Relaxed structures from a DFT study of interstitial Na at the intrinsic stacking fault on (111) in GaN (F-43m)

They can include metastable forms and reference structures, such as a clean host or a free molecule. Learned potentials proposed many of the starting structures, and made any amorphous part.

A guest at one site (Ga96N96Na, charge +1), relaxed in r2SCAN:
193
Lattice="9.543 -5.5097 0 0 11.0193 0 0 0 20.7713" pbc="T T T"
N 7.959 -2.75 1.943
N 0.011 -0.004 1.943
N 3.177 -0.004 1.943
N 6.341 0.012 1.932
N 9.542 -0.008 1.943
N 1.594 2.752 1.943
N 4.773 2.76 1.943
N 3.19 5.501 1.943
N 6.391 5.522 1.932
N 1.594 8.233 1.932
N 4.775 -2.757 1.952
N 7.956 2.752 1.952
Ga 7.926 -0.903 2.535
Ga 4.806 4.606 2.535
Ga 1.594 10.064 2.535
Ga 6.373 -3.666 2.586
Ga 4.764 -0.919 2.586
Ga 0.005 1.835 2.58
Ga 3.184 1.835 2.58
Ga 6.359 1.843 2.586
Ga 1.594 4.587 2.58
Ga 7.968 4.59 2.586
Ga -0.001 7.334 2.586
Ga 3.189 7.334 2.586
N 6.387 -3.652 4.543
N 4.745 -0.914 4.543
N 7.839 -0.853 4.493
N 0.011 1.838 4.542
N 3.178 1.838 4.542
N 9.537 1.804 4.543
N 6.345 1.858 4.543
N 1.595 4.581 4.542
N 7.987 4.595 4.543
N 4.893 4.657 4.493
N 3.195 7.314 4.543
N 1.595 9.963 4.493
Ga 9.347 -1.724 5.104
Ga 1.595 0.685 5.104
Ga 3.385 3.786 5.104
Ga 7.964 -4.589 5.199
Ga 6.313 -1.83 5.2
Ga 4.768 0.92 5.199
Ga 7.922 0.957 5.2
Ga 9.529 3.621 5.2
Ga 6.419 3.68 5.2
Ga 1.595 6.417 5.199
Ga 4.81 6.466 5.2
Ga 3.203 9.13 5.2
Na 1.595 2.752 5.853
N 7.96 -4.592 7.147
N 6.362 -1.835 7.143
N 1.594 0.916 7.142
N 4.772 0.918 7.147
N 7.951 0.917 7.143
N 0.004 3.671 7.142
N 3.185 3.671 7.142
N 6.369 3.675 7.143
N 1.594 6.422 7.147
N 4.78 6.427 7.143
N 0.005 9.176 7.143
N 3.183 9.176 7.143
Ga 4.775 -2.757 7.807
Ga 7.951 -2.755 7.803
Ga 3.186 -0.008 7.803
Ga 6.361 0 7.804
Ga 4.781 2.755 7.803
Ga 7.956 2.753 7.807
Ga -0.001 5.511 7.803
Ga 3.19 5.511 7.803
Ga 6.371 5.51 7.804
Ga 1.594 8.257 7.804
Ga 0.003 11.011 7.803
Ga 1.594 2.753 8.05
N 4.775 -2.757 9.745
N 7.958 -2.756 9.749
N 0.006 -0.002 9.749
N 3.183 -0.002 9.749
N 6.364 -0.001 9.746
N 4.774 2.754 9.749
N 7.956 2.753 9.745
N 0.003 5.505 9.749
N 3.185 5.505 9.749
N 6.367 5.508 9.746
N 1.594 8.261 9.746
N 1.594 2.753 9.892
Ga 7.956 -4.594 10.403
Ga 6.362 -1.837 10.4
Ga 9.512 -1.819 10.448
Ga 1.594 0.876 10.448
Ga 4.775 0.916 10.403
Ga 7.953 0.918 10.4
Ga 3.219 3.691 10.448
Ga 6.369 3.672 10.4
Ga 1.594 6.426 10.403
Ga 4.778 6.428 10.4
Ga 0.003 9.177 10.4
Ga 3.185 9.177 10.4
N 7.957 -4.593 12.345
N 3.185 -1.839 12.342
N 6.365 -1.839 12.342
N 4.774 0.916 12.345
N 7.956 0.917 12.342
N 6.366 3.671 12.342
N 1.594 6.425 12.345
N 4.775 6.426 12.342
N 0.003 9.18 12.342
N 9.539 -1.834 12.372
N 1.594 0.907 12.372
N 3.192 3.675 12.372
Ga 4.775 -2.757 12.99
Ga 7.948 -2.76 13.003
Ga 3.191 -0.008 13.002
Ga 6.366 -0.003 12.991
Ga 4.783 2.75 13.002
Ga 1.594 2.753 13
Ga 7.956 2.753 12.99
Ga 0.002 5.516 13.003
Ga 3.186 5.516 13.002
Ga 6.365 5.507 12.991
Ga 9.54 5.502 13.003
Ga 1.594 8.263 12.991
N 4.775 -2.757 14.936
N 7.953 -2.758 14.944
N 3.187 -0.004 14.944
N 6.367 -0.003 14.936
N 1.594 2.753 14.942
N 4.778 2.751 14.944
N 7.956 2.753 14.936
N 0.003 5.51 14.944
N 3.185 5.51 14.944
N 6.364 5.507 14.936
N 1.594 8.264 14.936
N 0.001 11.015 14.944
Ga 1.594 -0.921 15.585
Ga 4.778 -0.922 15.585
Ga 7.956 -0.92 15.585
Ga 0.003 1.834 15.585
Ga 3.185 1.834 15.585
Ga 6.368 1.833 15.585
Ga 1.594 4.59 15.585
Ga 4.775 4.589 15.585
Ga 7.953 4.588 15.585
Ga 0.004 7.347 15.585
Ga 3.184 7.347 15.585
Ga 6.363 7.342 15.585
N 1.594 -0.921 17.533
N 4.776 -0.921 17.532
N 7.956 -0.92 17.533
N 0.004 1.835 17.53
N 3.184 1.835 17.53
N 6.367 1.834 17.532
N 1.594 4.588 17.53
N 4.776 4.589 17.533
N 7.955 4.589 17.532
N 0.003 7.345 17.532
N 3.185 7.345 17.532
N 6.365 7.344 17.532
Ga 7.958 -4.593 18.168
Ga 3.185 -1.838 18.173
Ga 6.366 -1.839 18.173
Ga 1.594 0.916 18.171
Ga 4.774 0.917 18.168
Ga 7.957 0.916 18.174
Ga 0.004 3.671 18.171
Ga 3.184 3.671 18.171
Ga 6.366 3.67 18.173
Ga 1.594 6.424 18.168
Ga 4.775 6.426 18.173
Ga 0.003 9.181 18.173
N 7.962 -4.59 20.118
N 6.365 -1.838 20.126
N 1.594 0.917 20.122
N 4.77 0.919 20.118
N 7.955 0.917 20.126
N 0.004 3.671 20.122
N 3.184 3.67 20.122
N 6.367 3.672 20.126
N 1.594 6.419 20.118
N 4.777 6.426 20.126
N 0.004 9.179 20.126
N 3.185 9.179 20.126
Ga 4.775 -2.757 20.766
Ga 7.958 -2.756 20.757
Ga 0.005 -0.002 20.757
Ga 3.183 -0.002 20.757
Ga 6.357 0.003 20.752
Ga 1.594 2.753 20.76
Ga 4.774 2.753 20.757
Ga 7.956 2.753 20.766
Ga 0.004 5.506 20.757
Ga 3.185 5.506 20.757
Ga 6.375 5.513 20.752
Ga 1.594 8.252 20.752

A guest at one site (Ga96N96Na, charge +1), relaxed in r2SCAN:
193
Lattice="9.543 -5.5097 0 0 11.0193 0 0 0 20.7713" pbc="T T T"
Ga 4.776 -2.754 0.009
Ga 7.957 -2.76 0.009
Ga 3.184 -0.006 0.024
Ga 6.376 -0.009 0.025
Ga 7.954 2.75 0.009
Ga 1.591 2.754 0.025
Ga 4.778 2.754 0.024
Ga 0.006 5.507 0.009
Ga 3.184 5.52 0.025
Ga 6.362 5.507 0.009
Ga 9.535 5.501 0.025
Ga 1.592 8.265 0.009
N 4.775 -2.755 1.955
N 7.957 -2.759 1.955
N 3.184 -0.003 1.966
N 6.37 -0.005 1.966
N 1.593 2.753 1.966
N 4.775 2.753 1.966
N 7.954 2.751 1.955
N 0.005 5.507 1.955
N 3.184 5.513 1.966
N 6.362 5.507 1.955
N 9.541 5.505 1.965
N 1.593 8.265 1.955
Ga 6.365 -3.675 2.598
Ga 4.776 -0.92 2.606
Ga 7.961 -0.924 2.604
Ga 0.002 1.833 2.606
Ga 3.184 1.834 2.61
Ga 6.365 1.833 2.606
Ga 1.594 4.59 2.606
Ga 4.773 4.59 2.606
Ga 7.95 4.586 2.604
Ga 0.003 7.344 2.598
Ga 3.184 7.35 2.604
Ga 1.592 10.099 2.606
N 6.365 -3.675 4.547
N 0.003 7.344 4.547
N 1.593 -0.919 4.554
N 4.774 -0.919 4.554
N 7.959 -0.923 4.55
N 0.004 1.833 4.554
N 3.184 1.834 4.558
N 6.364 1.833 4.554
N 1.595 4.588 4.554
N 4.773 4.588 4.554
N 7.952 4.587 4.55
N 3.184 7.348 4.55
Ga 3.184 -1.836 5.194
Ga 6.366 -1.838 5.187
Ga 1.594 0.916 5.198
Ga 4.774 0.916 5.198
Ga 7.956 0.915 5.187
Ga 0.005 3.67 5.194
Ga 3.184 3.671 5.198
Ga 6.363 3.67 5.194
Ga 1.594 6.426 5.187
Ga 4.774 6.426 5.187
Ga 7.955 6.424 5.187
Ga 0.002 9.181 5.187
N 7.958 -4.594 7.137
N 3.184 -1.839 7.147
N 6.364 -1.837 7.137
N 7.953 0.916 7.137
N 0.003 3.671 7.147
N 6.365 3.671 7.147
N 1.595 6.424 7.137
N 4.773 6.424 7.137
N 0.004 9.182 7.137
N 1.595 0.917 7.152
N 4.773 0.917 7.152
N 3.184 3.669 7.152
Ga 7.95 -2.759 7.773
Ga 3.184 -0.003 7.79
Ga 6.366 -0.003 7.783
Ga 1.593 2.753 7.79
Ga 4.775 2.753 7.79
Ga 7.961 2.751 7.773
Ga 0.002 5.513 7.773
Ga 3.184 5.509 7.783
Ga 6.366 5.513 7.773
Ga 1.589 8.258 7.773
Ga 4.779 8.258 7.773
Ga 0.002 11.016 7.783
N 7.941 -2.758 9.723
N 6.366 -0.003 9.736
N 9.539 0.01 9.723
N 7.97 2.752 9.723
N 3.184 5.508 9.736
N 6.372 5.52 9.723
N 1.586 8.25 9.723
N 4.782 8.25 9.723
N 0.003 11.017 9.736
N 3.184 -0.013 9.751
N 1.585 2.758 9.751
N 4.784 2.758 9.751
Ga 9.515 -1.821 10.325
Ga 6.396 3.689 10.325
Ga 3.184 9.144 10.325
Ga 7.96 -4.587 10.372
Ga 6.357 -1.838 10.372
Ga 1.589 0.913 10.376
Ga 4.779 0.913 10.376
Ga 7.951 0.923 10.372
Ga 3.184 3.676 10.376
Ga 1.59 6.418 10.372
Ga 4.778 6.418 10.372
Ga 0.012 9.181 10.372
N 7.976 -4.569 12.327
N 6.334 -1.834 12.327
N 9.429 -1.771 12.282
N 1.602 0.92 12.335
N 4.767 0.92 12.335
N 7.936 0.94 12.327
N 3.184 3.662 12.335
N 6.483 3.739 12.282
N 1.583 6.396 12.327
N 4.786 6.396 12.327
N 3.184 9.044 12.282
N 0.034 9.185 12.327
Ga 3.184 -0.231 12.888
Ga 1.396 2.866 12.888
Ga 4.973 2.867 12.888
Ga 7.904 -2.749 12.984
Ga 0.009 0.001 12.982
Ga 6.359 0.001 12.982
Ga 9.513 0.038 12.984
Ga 8.008 2.761 12.984
Ga 3.184 5.5 12.982
Ga 6.399 5.548 12.984
Ga 1.575 8.212 12.984
Ga 4.793 8.212 12.984
Na 3.185 1.834 13.648
N 7.953 -2.755 14.929
N 0.003 -0.003 14.93
N 3.184 -0.002 14.932
N 6.365 -0.003 14.93
N 1.594 2.752 14.932
N 4.775 2.752 14.932
N 7.959 2.754 14.929
N 0 5.509 14.929
N 3.184 5.507 14.93
N 6.368 5.509 14.929
N 1.594 8.258 14.929
N 4.774 8.258 14.929
Ga 6.365 -3.676 15.592
Ga 9.54 -3.677 15.587
Ga 4.779 -0.925 15.587
Ga 7.954 -0.92 15.587
Ga 6.371 1.832 15.587
Ga 1.592 4.595 15.587
Ga 4.776 4.595 15.587
Ga 7.957 4.59 15.587
Ga 0.003 7.344 15.592
Ga 3.184 7.342 15.587
Ga 1.589 10.095 15.587
Ga 3.184 1.834 15.841
N 6.365 -3.676 17.532
N 1.591 -0.919 17.535
N 4.777 -0.919 17.535
N 7.958 -0.922 17.531
N 0.004 1.831 17.535
N 6.364 1.831 17.535
N 1.596 4.59 17.535
N 4.772 4.59 17.535
N 7.953 4.587 17.531
N 0.003 7.344 17.532
N 3.184 7.347 17.531
N 3.184 1.834 17.685
Ga 3.184 -1.838 18.187
Ga 6.37 -1.841 18.187
Ga 1.558 0.896 18.237
Ga 4.81 0.896 18.237
Ga 7.96 0.913 18.187
Ga 0.004 3.67 18.187
Ga 3.184 3.711 18.237
Ga 6.364 3.67 18.187
Ga 9.541 3.669 18.187
Ga 1.594 6.431 18.187
Ga 4.774 6.431 18.187
Ga 7.951 6.422 18.187
N 3.184 -1.836 20.131
N 6.368 -1.839 20.131
N 7.957 0.913 20.131
N 0.005 3.669 20.131
N 6.363 3.669 20.131
N 1.595 6.428 20.131
N 4.773 6.428 20.131
N 7.954 6.423 20.131
N 0 9.18 20.131
N 1.585 0.911 20.163
N 4.783 0.911 20.163
N 3.184 3.681 20.163
